Relaxed structures: MnPt on amorphous ZrO2

The learned potential PET-MAD made the oxide and the electrode by melting and quenching. DFT then relaxed the atoms toward forces of 0.1 eV/Å.

A periodic stack of oxide and electrode (Mn45O84Pt45Zr42), relaxed in r2SCAN:
216
Lattice="10.5 0 0 0 10.5 0 0 0 25.7492" pbc="T T T"
Zr 2.152 2.555 0.122
Zr 2.098 8.252 0.091
Zr 9.824 0.504 0.279
Zr 7.521 2.934 0.462
O 0.746 9.612 0.628
Zr 9.865 5.593 0.66
O 3.584 4 0.786
O 3.731 6.615 0.762
O 3.269 1.077 0.999
O 1.041 6.693 0.962
O 5.78 9.607 0.973
O 0.949 4.123 1.09
O 6.388 7.005 1.292
O 5.971 1.72 1.412
O 6.174 4.369 1.505
O 8.384 9.281 1.525
O 0.737 1.595 1.583
O 3.145 9.064 1.579
O 8.553 1.454 1.709
O 8.785 4.179 1.818
Zr 2.446 5.354 1.881
Zr 4.763 7.934 2.202
O 9.104 6.657 2.269
Zr 6.999 0.082 2.398
Zr 2.071 0.157 2.457
Zr 10.082 2.819 2.886
Zr 5.242 3.08 2.891
Zr 7.357 5.774 3.006
O 3.009 6.985 3.26
Zr 9.347 8.438 3.254
O 0.728 9.245 3.273
O 3.615 4.439 3.401
O 3.661 1.83 3.493
O 5.583 9.335 3.579
O 0.875 4.303 3.683
O 5.496 6.681 3.684
O 6.163 1.434 3.958
O 8.283 10.102 4.021
O 1.078 1.556 4.129
O 6.353 4.226 4.114
O 3.033 9.833 4.116
O 7.764 7.5 4.233
O 8.891 2.341 4.32
O 0.004 7.263 4.65
Zr 2.458 3.165 4.699
O 8.684 5.089 4.737
Zr 1.895 8.076 4.702
Zr 4.519 0.407 4.853
Zr 4.134 5.773 5.065
Zr 6.226 8.129 5.337
Zr 7.788 1.086 5.454
Zr 0.102 5.388 5.454
O 2.12 6.069 5.503
O 4.11 7.897 5.699
O 3.936 3.918 5.868
O 6.167 10.158 5.918
O 3.052 1.452 5.969
Zr 0.924 0.825 6.11
O 6.02 6.11 6.095
O 0.99 3.471 6.163
Zr 7.322 4.582 6.185
O 1.265 9.41 6.158
O 6.875 2.645 6.394
O 9.444 0.821 6.593
Mn 3.682 2.182 7.629
Mn 4.209 8.001 7.569
Pt 9.398 5.33 7.932
Mn 0.919 3.786 7.997
Pt 2.322 9.391 8.108
Pt 8.601 7.937 8.229
Pt 6.484 1.781 8.342
Mn 9.219 1.263 8.395
Pt 0.679 7.218 8.367
Pt 6.189 9.427 8.355
Mn 4.053 0.689 8.642
Pt 4.998 4.111 8.608
Pt 1.35 1.365 8.676
Pt 3.249 6.267 8.898
Pt 5.968 6.753 8.912
Mn 2.572 3.888 9.031
Mn 9.534 3.095 9.123
Mn 10.361 9.451 9.239
Pt 7.438 4.576 9.533
Mn 8.178 10.288 9.663
Mn 0.89 5.385 10.035
Pt 4.098 8.837 9.983
Mn 8.092 7.376 10.475
Pt 5.742 0.649 10.592
Pt 3.212 1.958 10.637
Mn 7.799 2.14 10.567
Mn 1.096 3.233 10.595
Mn 1.877 10.221 10.646
Pt 10.133 1.126 10.816
Pt 1.929 7.646 10.871
Mn 6.596 8.584 10.859
Mn 10 8.974 11.121
Pt 5.487 3.489 11.167
Pt 9.396 4.197 11.337
Pt 3.053 4.986 11.338
Mn 6.221 5.989 11.405
Mn 7.922 0.001 11.818
Pt 10.347 6.544 12.112
Pt 4.464 7.631 12.386
Pt 3.752 10.338 12.427
Mn 1.564 1.265 12.517
Mn 7.72 5.838 12.476
Mn 1.361 9.43 12.627
Mn 5.596 1.556 12.888
Pt 7.518 3.252 12.913
Mn 3.775 2.506 12.958
Pt 1.232 3.97 12.979
Pt 8.35 8.244 12.993
Mn 6.123 9.658 12.961
Mn 9.886 10.433 13.075
Mn 9.77 2.216 13.231
Mn 2.288 6.528 13.339
Pt 4.719 5.053 13.415
Mn 6.28 7.204 14.064
Pt 7.6 0.96 14.279
Pt 0.375 7.915 14.454
Pt 2.904 8.833 14.509
Pt 10.018 5.205 14.559
Mn 0.253 2.551 14.833
Pt 7.287 5.137 14.84
Pt 0.983 0.182 14.916
Pt 4.026 0.771 15.008
Pt 5.733 2.94 14.983
Pt 2.867 3.316 15.036
Mn 4.358 7.068 14.974
Mn 6.77 9.054 14.971
Mn 9.069 9.627 15.009
Mn 2.232 5.727 15.162
Mn 8.689 7.347 15.527
Pt 8.487 3.004 15.923
Mn 4.483 5.186 16.02
Mn 6.173 0.826 16.493
Mn 0.536 6.436 16.541
Pt 6.345 6.88 16.659
Pt 4.902 9.1 16.735
Mn 10.296 8.874 16.768
Pt 9.718 0.83 16.911
Mn 4.359 2.478 17.028
Mn 8.695 5.59 16.999
Pt 1.787 1.74 17.111
Pt 0.139 4.028 17.096
Mn 3.271 6.889 17.108
Pt 2.247 9.46 17.06
Pt 7.822 9.389 17.197
Pt 6.48 4.115 17.37
Pt 2.737 4.406 17.541
Mn 7.301 1.691 17.619
Mn 4.008 0.746 17.732
Mn 8.88 7.15 18.105
Mn 1.008 7.493 18.127
O 2.827 7.335 19.016
O 7.383 1.133 19.416
O 10.219 6.918 19.433
O 3.633 0.693 19.578
O 2.055 4.296 19.599
O 7.602 7.251 19.644
O 5.141 5.42 19.663
Zr 7.341 9.343 19.695
Zr 2.074 2.2 19.82
O 0.054 2.471 19.941
Zr 0.133 4.871 20.025
O 8.742 4.262 20.061
Zr 3.499 9.113 20.132
Zr 6.995 5.342 20.163
O 5.522 9.737 20.3
Zr 3.4 5.784 20.409
Zr 5.469 1.469 20.642
O 3.861 2.938 20.683
Zr 8.669 2.242 20.813
O 1.581 9.525 20.781
O 6.639 3.188 20.914
O 8.991 9.281 20.859
O 1.447 6.494 21.133
Zr 0.158 8.163 21.188
O 4.125 7.533 21.408
O 7.321 0.717 21.808
O 0.41 4.177 21.925
O 1.932 1.788 21.987
O 3.609 9.911 22.139
O 6.944 5.469 22.211
O 9.848 1.194 22.315
O 3.089 5.037 22.262
O 9.926 6.692 22.442
O 5.15 1.954 22.562
Zr 3.417 3.094 22.749
O 8.535 3.285 22.692
Zr 8.57 10.052 22.819
Zr 1.783 0.013 22.947
O 0.176 9.249 23.013
Zr 6.55 3.422 23.078
Zr 1.276 5.676 23.099
O 7.769 8.187 23.319
Zr 4.263 8.325 23.334
Zr 10.368 2.823 23.495
Zr 8.338 6.196 23.543
O 4.839 4.263 23.971
O 2.469 7.179 23.993
O 1.759 3.731 24.105
O 5.641 9.684 24.186
O 3.467 1.806 24.406
O 10.085 5.102 24.396
O 5.6 7.103 24.517
O 3.001 9.603 24.533
O 0.853 1.195 24.592
O 6.468 2.022 24.733
O 7.274 4.614 24.855
O 8.387 10.21 24.86
O 9.287 2.474 25.245
Zr 4.915 0.707 25.322
O 8.588 6.978 25.435
Zr 7.124 8.469 25.432
Zr 5.247 5.377 25.59

A periodic stack of oxide and electrode (Mn45O84Pt45Zr42), relaxed in r2SCAN:
216
Lattice="10.5 0 0 0 10.5 0 0 0 26.3983" pbc="T T T"
Zr 6.5 8.348 0.008
Zr 3.871 10.373 0.232
Zr 7.781 1.711 0.276
Zr 3.54 3.273 0.547
O 0.055 5.188 0.62
O 6.966 10.352 0.716
O 7.161 3.665 0.878
O 5.825 6.533 1.081
Zr 9.627 6.802 1.061
O 1.665 2.505 1.186
O 4.761 8.816 1.205
O 2.084 10.023 1.193
O 9.533 2.645 1.257
O 4.447 1.47 1.615
O 7.945 8.154 1.575
O 10.14 0.056 1.724
O 2.337 7.287 1.728
O 3.894 4.713 1.96
Zr 4.216 7.093 2.26
O 8.506 5.573 2.429
Zr 8.238 9.936 2.398
O 7.535 1.547 2.452
Zr 0.59 1.792 2.681
Zr 8.021 3.582 2.798
Zr 1.512 8.752 2.828
O 10.192 7.643 2.992
Zr 5.546 1.198 3.4
O 3.464 8.619 3.619
O 6.482 9.9 3.588
O 5.94 3.275 3.718
O 1.262 0.159 3.773
O 9.844 3.053 3.753
O 2.326 2.865 3.989
Zr 3.792 4.369 3.96
O 5.048 6.211 4.113
Zr 8.826 6.496 4.196
O 9.041 10.218 4.283
O 2.428 5.71 4.43
O 8.009 4.529 4.739
O 4.044 0.756 4.772
O 7.491 7.639 5.137
O 1.34 8.441 5.207
O 6.712 1.349 5.317
O 10.197 5.791 5.438
Zr 3.496 9.352 5.478
Zr 7.312 9.936 5.561
Zr 0.238 10.274 5.586
O 0.465 1.836 5.78
O 4.29 3.433 5.75
Zr 9.96 3.644 5.75
Zr 2.65 2.145 5.87
Zr 6.541 3.326 5.902
Zr 5.66 6.937 5.895
Zr 1.611 6.43 6.049
O 5.451 9.04 6.004
O 2.229 0.161 6.399
O 3.619 7.24 6.389
O 1.389 4.176 6.648
O 9.077 9.598 6.598
O 8.418 3.056 6.803
O 6.288 5.243 6.794
Mn 3.507 6.285 8.125
Pt 1.334 0.122 8.306
Pt 9.926 7.184 8.277
Pt 5.449 2.162 8.382
Mn 2.006 4.564 8.361
Mn 9.083 9.935 8.36
Pt 6.427 9.951 8.439
Pt 8.196 1.775 8.631
Mn 5.904 5.188 8.619
Pt 1.927 8.045 8.939
Mn 4.295 4.34 9.14
Pt 2.805 2.191 9.218
Pt 5.513 7.558 9.396
Pt 3.915 10.112 9.371
Mn 7.913 8.198 9.483
Mn 0.95 5.713 9.574
Mn 10.314 9.034 9.768
Mn 10.155 0.898 10.054
Pt 7.235 3.745 10.155
Mn 3.244 6.369 10.152
Pt 8.858 5.983 10.35
Mn 8.03 10.419 10.295
Pt 10.035 3.433 10.416
Mn 5.875 0.902 10.517
Mn 1.62 10.194 10.654
Mn 4.895 2.727 10.824
Pt 2.565 4.176 11.047
Pt 5.345 5.447 11.24
Mn 8.835 8.338 11.484
Pt 3.76 8.395 11.546
Pt 1.057 7.924 11.667
Pt 6.392 9.004 11.662
Pt 1.377 1.856 11.813
Pt 3.814 0.589 11.896
Mn 10.11 10.133 11.857
Pt 8.496 1.706 12.038
Pt 0.365 5.369 12.138
Mn 8.536 4.35 12.306
Pt 6.303 3.399 12.694
Pt 7.445 6.552 12.658
Pt 2.833 6.237 12.971
Pt 6.223 0.846 13.195
Pt 3.594 2.913 13.212
Mn 5.145 7.122 13.17
Mn 9.769 7.469 13.315
Mn 10.215 3.151 13.37
Pt 1.725 9.959 13.396
Pt 8.419 9.706 13.678
Mn 10.21 0.936 13.796
Mn 4.707 4.948 14.128
Mn 1.625 4.37 14.194
Mn 1.659 1.953 14.418
Pt 9.727 5.281 14.617
Pt 6.008 9.087 14.603
Pt 3.929 0.543 14.768
Pt 7.145 4.792 14.837
Mn 1.085 7.048 14.822
Pt 3.412 8.24 14.77
Pt 8.29 2.275 14.899
Mn 10.476 8.748 14.875
Mn 5.441 2.858 15.003
Mn 5.513 6.744 15.275
Pt 8.065 7.415 15.267
Mn 3.107 5.889 15.632
Mn 0.176 3.034 15.664
Mn 3.238 3.615 15.685
Mn 10.497 0.634 15.844
Mn 6.379 0.724 15.925
Mn 1.781 9.849 15.966
Mn 5.137 4.728 16.384
Mn 0.99 5.084 16.463
Mn 4.599 1.941 16.826
Mn 7.386 9.229 16.764
Mn 4.626 9.548 16.804
Pt 2.22 1.594 16.867
Mn 9.851 6.58 16.856
Pt 1.797 7.599 17.214
Pt 9.9 9.002 17.225
Pt 8.496 0.891 17.289
Pt 6.939 3.202 17.351
Pt 7.133 6.05 17.427
Pt 4.469 7.141 17.584
Pt 9.423 4.261 17.692
Mn 2.788 5.111 17.896
Mn 3.17 9.967 17.894
Mn 1.453 3.506 18.032
Mn 4.317 3.558 18.092
Mn 6.487 8.459 18.191
Pt 5.947 0.615 18.362
Pt 0.518 0.618 18.507
O 2.438 5.787 19.629
O 3.301 9.554 19.726
O 1.321 3.463 19.906
O 4.734 3.558 19.86
O 7.311 8.614 19.895
O 9.628 6.735 19.96
O 8.244 2.142 20.191
O 9.859 0.022 20.293
Zr 7.734 0.091 20.299
Zr 0.465 5.362 20.274
Zr 3.355 7.52 20.318
Zr 10.222 2.235 20.542
O 5.837 1.027 20.56
Zr 6.611 3.344 20.751
Zr 3.966 0.385 21.131
Zr 8.081 7.074 21.134
Zr 3.252 4.022 21.276
O 7.149 5.216 21.328
O 4.331 6.117 21.349
O 2.82 1.976 21.417
O 9.74 4.08 21.402
O 1.754 8.095 21.509
Zr 0.334 9.658 21.856
O 1.662 5.209 21.975
O 9.317 8.414 22.135
O 4.323 8.989 22.153
O 5.154 3.806 22.291
O 10.309 1.418 22.407
O 6.506 7.705 22.446
O 7.593 10.498 22.393
O 7.478 2.665 22.64
O 2.176 10.354 22.574
O 4.721 0.95 23.076
Zr 5.564 6.049 23.054
O 8.796 6.269 23.08
Zr 8.757 4.271 23.26
O 2.952 3.522 23.389
Zr 6.042 9.547 23.386
Zr 2.695 8.436 23.554
Zr 8.795 1.008 23.819
Zr 2.511 1.539 23.756
O 3.581 6.612 23.786
O 10.281 9.8 23.923
Zr 5.555 2.701 24.009
Zr 1.907 5.33 24.02
O 1.054 7.297 24.028
O 6.832 4.627 24.111
O 0.074 4.545 24.252
Zr 9.375 7.834 24.262
O 7.651 8.943 24.643
O 6.817 1.362 24.839
O 8.921 2.881 24.93
O 5.838 6.865 24.946
O 1.004 1.625 25.067
O 5.048 9.461 25.124
O 2.424 9.792 25.095
O 3.81 1.682 25.409
O 5.012 3.931 25.64
O 9.174 0.54 25.775
O 2.227 4.269 25.779
O 8.303 6.534 25.873
Zr 0.235 3.44 26.099
Zr 6.583 5.268 26.106
Zr 0.523 10.217 26.087
O 10.304 8.318 26.199

A periodic stack of oxide and electrode (Mn45O84Pt45Zr42), relaxed in r2SCAN:
216
Lattice="10.5 0 0 0 10.5 0 0 0 26.192" pbc="T T T"
Zr 1.857 5.587 0.023
Zr 3.495 8.617 0.007
O 4.097 3.121 0.082
Zr 6.395 6.172 0.131
Zr 8.184 9.233 0.136
O 4.654 10.184 0.151
Zr 7.992 2.371 0.29
O 0.684 0.921 0.577
O 4.508 6.647 0.653
Zr 2.177 2.339 0.76
O 6.1 1.619 0.906
O 6.685 4.278 1.044
O 8.495 0.552 1.085
O 2.217 7.372 1.177
O 8.06 6.665 1.33
O 0.187 5.945 1.468
O 6.669 9.043 1.49
O 2.355 4.259 1.683
O 3.616 1.322 1.933
Zr 5.08 3.35 1.878
Zr 8.999 4.902 1.949
O 9.421 8.929 1.919
O 8.857 2.77 2.191
Zr 5.491 0.038 2.288
Zr 10.063 0.613 2.34
O 3.973 9.006 2.344
Zr 0.553 7.687 2.524
Zr 3.942 6.987 2.705
O 1.212 2.03 2.789
O 6.027 6.918 2.878
O 1.121 9.746 2.946
Zr 7.718 8.007 3.069
O 4.561 4.853 3.182
O 5.767 2.088 3.309
Zr 2.581 0.585 3.599
O 10.31 4.246 3.617
Zr 1.794 3.991 3.701
O 7.622 4.684 3.668
O 2.036 6.629 3.665
O 9.571 7.134 3.824
O 7.034 9.854 3.781
O 9.514 1.052 4.283
O 4.403 0.12 4.447
O 3.15 2.553 4.352
Zr 8.761 3.12 4.53
Zr 6.065 5.731 4.626
O 4.355 7.001 4.832
O 7.384 7.29 5.143
Zr 5.046 2.462 5.198
O 1.903 0.234 5.537
O 7.173 1.872 5.543
O 2.097 4.711 5.557
Zr 2.559 6.658 5.73
Zr 7.406 10.363 5.686
O 5.5 4.255 5.824
O 10.152 2.704 6.031
O 8.948 4.871 5.967
Zr 9.218 6.855 5.994
O 0.673 7.445 6.104
O 9.216 9.614 6.12
Zr 0.077 0.695 6.161
Zr 3.978 9.985 6.427
O 5.872 9.535 6.589
O 4.339 1.467 6.835
O 2.894 8.371 6.88
Mn 9.793 3.936 7.45
Pt 2.558 4.695 7.705
Mn 1.234 8.118 7.834
Mn 3.729 1.666 8.546
Pt 1.218 2.428 8.5
Pt 9.465 6.602 8.718
Pt 9.713 0.364 8.754
Pt 7.182 1.061 8.791
Mn 9.05 2.78 8.766
Pt 7.538 4.854 8.796
Pt 5.003 3.948 8.883
Pt 1.934 10.319 8.967
Mn 1.668 6.791 9.076
Pt 4.135 6.466 9.214
Mn 0.571 4.696 9.363
Pt 6.851 7.247 9.685
Pt 5.395 9.601 9.784
Mn 4.939 1.588 9.972
Mn 8.001 9.448 10.046
Mn 2.837 4.401 10.057
Pt 10.477 8.627 10.086
Mn 0.067 1.738 10.62
Mn 9.253 4.213 10.566
Pt 6.905 3.064 10.67
Pt 2.989 8.538 10.803
Pt 2.607 1.873 10.871
Mn 7.184 0.569 11.235
Mn 0.281 6.253 11.169
Mn 4.583 3.632 11.321
Mn 7.586 5.566 11.429
Mn 2.407 6.154 11.372
Mn 1.122 10.367 11.371
Pt 5.019 6.62 11.672
Mn 9.291 10.39 11.697
Pt 0.999 3.872 11.768
Pt 8.848 7.695 11.983
Pt 4.746 0.212 12.153
Pt 8.874 2.328 12.288
Pt 6.467 8.79 12.309
Mn 0.92 8.143 12.495
Mn 6.246 4.681 12.711
Mn 9.466 5.101 12.713
Mn 0.785 1.508 12.822
Mn 6.008 2.319 12.893
Mn 3.03 7.465 13.229
Pt 3.451 2.291 13.298
Pt 3.572 4.964 13.305
Pt 2.479 10.08 13.351
Mn 1.234 5.945 13.522
Pt 7.629 0.432 13.782
Mn 7.961 6.149 13.947
Pt 10.168 9.78 14.031
Mn 9.943 7.301 14.228
Pt 5.571 6.769 14.329
Mn 7.911 8.479 14.277
Pt 7.904 3.636 14.367
Pt 1.264 3.605 14.464
Mn 5.17 0.952 14.663
Pt 9.844 1.803 14.947
Pt 5.245 3.509 14.949
Mn 1.568 8.192 14.854
Pt 4.208 8.992 15.049
Mn 9.892 5.159 15.078
Pt 2.567 1.212 15.521
Pt 3.095 6.277 15.681
Mn 7.081 1.855 16.001
Mn 6.875 5.249 15.982
Mn 7.385 7.468 16.03
Pt 6.585 9.881 16.034
Mn 0.664 6.696 16.241
Mn 2.835 3.566 16.348
Mn 9.772 8.461 16.252
Mn 0.743 10.178 16.303
Mn 8.993 3.507 16.716
Mn 5.156 7.3 16.927
Pt 8.888 0.275 16.992
Pt 4.784 1.807 17.072
Pt 4.763 4.704 17.303
Pt 8.921 5.981 17.317
Pt 2.447 8.422 17.269
Pt 0.672 4.54 17.442
Pt 0.399 1.956 17.461
Mn 7.126 3.453 17.456
Pt 4.755 9.578 17.862
Mn 6.426 6.437 18.028
Pt 2.54 0.567 18.09
Mn 2.612 3.143 18.206
Pt 8.247 8.413 18.255
Mn 0.42 7.426 18.416
Mn 0.314 9.41 18.371
Zr 6.173 1.182 19.326
O 6.962 3.264 19.317
O 2.86 4.295 19.7
O 5.96 6.315 19.816
O 8.061 0.97 19.87
O 1.079 6.769 20.013
Zr 5.031 4.407 20.07
Zr 5.364 8.31 20.222
O 0.278 10.038 20.202
O 4.814 2.36 20.329
O 7.524 8.289 20.358
O 0.051 2.82 20.526
Zr 0.929 4.7 20.54
O 9.309 5.071 20.628
O 5.505 10.31 20.761
Zr 8.444 3.013 20.946
Zr 8.816 9.826 20.922
O 3.595 7.771 21.071
Zr 1.623 8.564 21.127
O 2.686 10.42 21.313
Zr 8.101 6.47 21.422
O 6.921 4.67 21.479
Zr 0.948 1.205 21.571
O 9.759 7.957 21.654
O 2.591 2.437 21.808
Zr 4.25 1.131 21.88
O 9.319 1.138 21.97
O 6.739 2.076 22.072
O 4.405 4.922 22.056
O 5.907 7.518 22.303
O 0.991 4.543 22.624
O 7.721 9.728 22.678
O 1.803 7.381 22.804
O 0.66 9.803 22.828
Zr 3.806 6.673 22.944
O 8.584 3.483 23.054
Zr 6.139 3.894 23.208
O 8.964 6.22 23.305
O 4.926 0.117 23.548
Zr 7.944 1.171 23.521
O 0.846 1.941 23.472
O 4.444 2.672 23.513
Zr 2.451 3.354 23.685
Zr 10.444 7.801 23.654
Zr 6.132 8.934 23.789
Zr 9.889 4.511 24.21
O 4.344 7.968 24.42
O 6.138 5.333 24.537
O 2.999 5.372 24.452
O 6.717 2.511 24.74
Zr 0.741 0.333 24.78
O 9.27 1.574 24.993
O 0.396 6.269 24.977
O 9.762 9.17 25.009
O 2.677 1.444 25.094
O 7.059 10.445 25.051
O 7.082 7.825 25.225
Zr 4.929 1.406 25.29
O 1.912 9.215 25.268
O 1.201 3.726 25.464
O 9.006 4.235 26.056

A periodic stack of oxide and electrode (Mn45O84Pt45Zr42), relaxed in r2SCAN:
216
Lattice="10.5 0 0 0 10.5 0 0 0 26.2845" pbc="T T T"
Zr 8.815 8.759 0.295
O 2.488 0.182 0.387
Zr 3.665 7.083 0.411
Zr 9.797 3.808 0.497
Zr 6.898 5.498 0.473
O 4.842 8.806 0.523
O 1.043 2.531 0.64
O 8.461 2.069 0.697
O 1.908 7.963 0.948
Zr 6.381 2.07 1.072
O 10.447 10.211 1.132
O 7.336 7.54 1.221
O 0.68 4.991 1.266
O 5.134 6.032 1.348
O 3.074 3.886 1.543
O 9.85 7.631 1.696
O 6.188 3.914 1.807
O 7.834 10.006 1.801
O 5.166 0.633 1.885
O 8.41 5.129 1.902
Zr 1.859 9.687 2.127
Zr 5.984 9.147 2.288
Zr 1.053 6.586 2.435
Zr 9.305 0.978 2.45
O 9.81 3.023 2.627
Zr 1.514 3.094 2.737
O 3.256 6.719 2.657
Zr 4.254 4.811 2.903
O 1.107 0.949 3.085
O 7.365 1.844 3.121
Zr 8.421 7.04 3.098
O 3.855 9.391 3.224
Zr 7.723 3.883 3.428
O 3.574 2.689 3.647
O 1.839 4.91 3.595
O 1.472 8.439 3.642
O 6.296 7.635 3.65
O 10.266 6.45 3.989
Zr 4.339 0.875 4.137
O 5.813 4.231 4.149
O 6.211 10.173 4.255
O 9.355 0.762 4.465
O 8.686 8.427 4.527
O 8.012 5.558 4.55
Zr 3.345 7.649 4.62
O 0.993 2.953 4.926
O 3.874 5.577 4.921
O 2.782 0.399 5.237
Zr 0.882 0.966 5.295
Zr 7.466 1.148 5.255
O 8.056 3.136 5.434
O 5.494 1.884 5.567
Zr 1.68 4.825 5.636
Zr 6.744 8.394 5.575
O 1.805 6.977 5.737
Zr 10.26 7.635 5.744
Zr 4.97 3.9 5.938
O 4.759 8.118 6.149
O 0.231 9.591 6.093
Zr 8.215 4.88 6.519
O 7.343 10.067 6.52
O 10.328 5.386 6.551
O 8.16 7.137 6.602
O 3.091 3.832 6.654
O 6.266 4.905 6.953
Mn 10.311 10.125 7.785
Pt 0.517 2.035 8.066
Mn 4.963 8.165 8.183
Mn 6.996 9.781 8.336
Mn 8.095 7.613 8.38
Mn 0.041 5.071 8.457
Pt 5.791 1.529 8.633
Pt 2.325 3.952 8.576
Pt 8.565 1.316 8.663
Pt 0.09 7.617 8.704
Pt 3.187 1.387 8.835
Mn 1.432 10.173 8.775
Mn 9.379 3.621 9.197
Mn 4.821 9.78 9.203
Pt 3.963 5.865 9.317
Pt 7.662 5.47 9.354
Pt 2.693 8.193 9.396
Mn 8.92 9.37 9.421
Mn 6.644 8.309 10.029
Mn 1.498 6.081 10.107
Pt 7.065 3.098 10.353
Mn 7.196 0.194 10.494
Mn 1.087 1.131 10.455
Mn 3.861 3.659 10.715
Pt 1.008 3.653 10.757
Mn 4.768 7.615 10.786
Mn 4.631 1.97 10.852
Pt 0.52 9.192 10.897
Mn 2.766 0.098 10.991
Mn 9.366 4.902 11.031
Pt 8.967 7.359 10.959
Pt 5.79 5.427 11.241
Pt 9.299 1.995 11.432
Mn 8.735 10.019 11.682
Pt 5.104 9.907 11.824
Mn 0.679 6.18 11.877
Pt 2.796 8.372 12.245
Pt 3.162 5.681 12.279
Pt 2.59 2.271 12.462
Pt 6.809 7.786 12.502
Pt 6.58 1.511 12.55
Pt 0.521 0.42 12.887
Pt 7.585 3.944 12.976
Pt 4.945 3.76 13.118
Mn 8.72 6.041 13.123
Pt 10.262 3.998 13.16
Pt 10.233 8.241 13.315
Mn 3.269 0.109 13.516
Pt 7.641 9.925 13.942
Mn 6.42 5.841 14.003
Pt 4.766 8.287 14.225
Pt 8.98 1.917 14.337
Pt 2.06 4.163 14.375
Mn 5.419 0.327 14.47
Pt 1.924 7.051 14.462
Mn 1.771 9.491 14.597
Mn 10.171 5.962 14.774
Mn 6.517 2.421 14.926
Pt 3.913 2.24 14.959
Pt 4.127 5.735 15.014
Pt 8.096 7.508 14.981
Pt 1.211 1.638 15.137
Pt 9.844 9.926 15.445
Mn 10.243 3.856 15.692
Mn 3.659 10.028 15.807
Mn 7.583 0.847 16.111
Mn 0.053 7.723 16.19
Pt 5.881 4.333 16.314
Mn 6.126 6.828 16.274
Mn 6.081 9.406 16.261
Mn 8.339 3.388 16.369
Mn 3.832 7.923 16.546
Mn 5.337 1.033 16.65
Pt 1.637 5.596 16.815
Mn 9.775 1.492 16.883
Mn 1.47 9.827 16.856
Mn 3.39 3.735 16.957
Pt 9.357 5.72 17.123
Pt 2.801 1.35 17.362
Pt 8.133 8.245 17.501
Mn 1.694 7.973 17.562
Pt 0.919 3.233 17.725
Mn 7.101 5.748 17.868
Mn 9.705 10.46 17.921
Mn 4.171 9.717 17.984
Pt 6.666 2.558 18.104
Pt 4.11 5.894 18.096
Mn 5.561 8.037 18.185
Pt 6.903 10.449 18.422
Mn 4.194 3.162 18.625
O 1.388 7.707 19.369
O 0.175 0.227 19.485
O 7.411 5.741 19.737
O 3.728 10.081 19.823
O 2.675 2.84 19.888
Zr 2.066 0.88 19.982
Zr 2.071 4.8 20.018
O 5.48 7.813 20.087
Zr 3.321 8.044 20.114
O 5.081 3.813 20.354
O 0.178 5.625 20.468
O 7.369 0.523 20.558
Zr 5.557 5.764 20.695
O 8.611 2.857 20.76
Zr 9.38 0.848 20.99
Zr 8.835 4.872 21.037
Zr 5.696 9.842 20.98
Zr 6.444 2.468 21.134
O 3.235 6.184 21.108
Zr 0.29 7.712 21.179
O 1.828 9.178 21.376
O 5.04 1.126 21.516
O 9.597 9.291 21.536
O 0.738 1.674 21.595
O 6.93 4.674 21.962
O 1.982 4.268 22.066
O 4.238 8.671 22.069
O 9.18 6.86 22.377
O 6.835 8.87 22.449
O 5.09 6.154 22.776
O 9.658 4.33 22.863
O 8.655 0.697 22.95
O 1.325 7.134 22.963
Zr 0.776 3.056 23.148
O 6.743 2.536 23.224
Zr 2.566 8.991 23.313
Zr 3.003 5.634 23.368
Zr 8.677 9.142 23.464
Zr 6.006 4.417 23.837
O 4.088 3.944 23.89
Zr 5.58 8.034 23.878
Zr 10.109 6.037 24.065
O 4.321 9.864 24.242
O 1.151 10.054 24.153
O 1.971 2.09 24.5
O 1.224 4.749 24.464
O 3.513 7.513 24.458
Zr 7.966 1.708 24.666
O 9.915 2.496 24.874
O 9.739 7.916 24.864
O 7.243 8.663 24.917
O 6.144 6.216 25.009
O 9.131 10.433 25.245
Zr 0.638 0.783 25.617
O 6.914 3.65 25.584
O 9.003 5.312 25.604
O 6.457 0.809 25.693
O 3.241 5.449 25.66
Zr 2.848 3.47 25.839
Zr 4.412 0.242 25.994
O 4.442 2.293 26.206
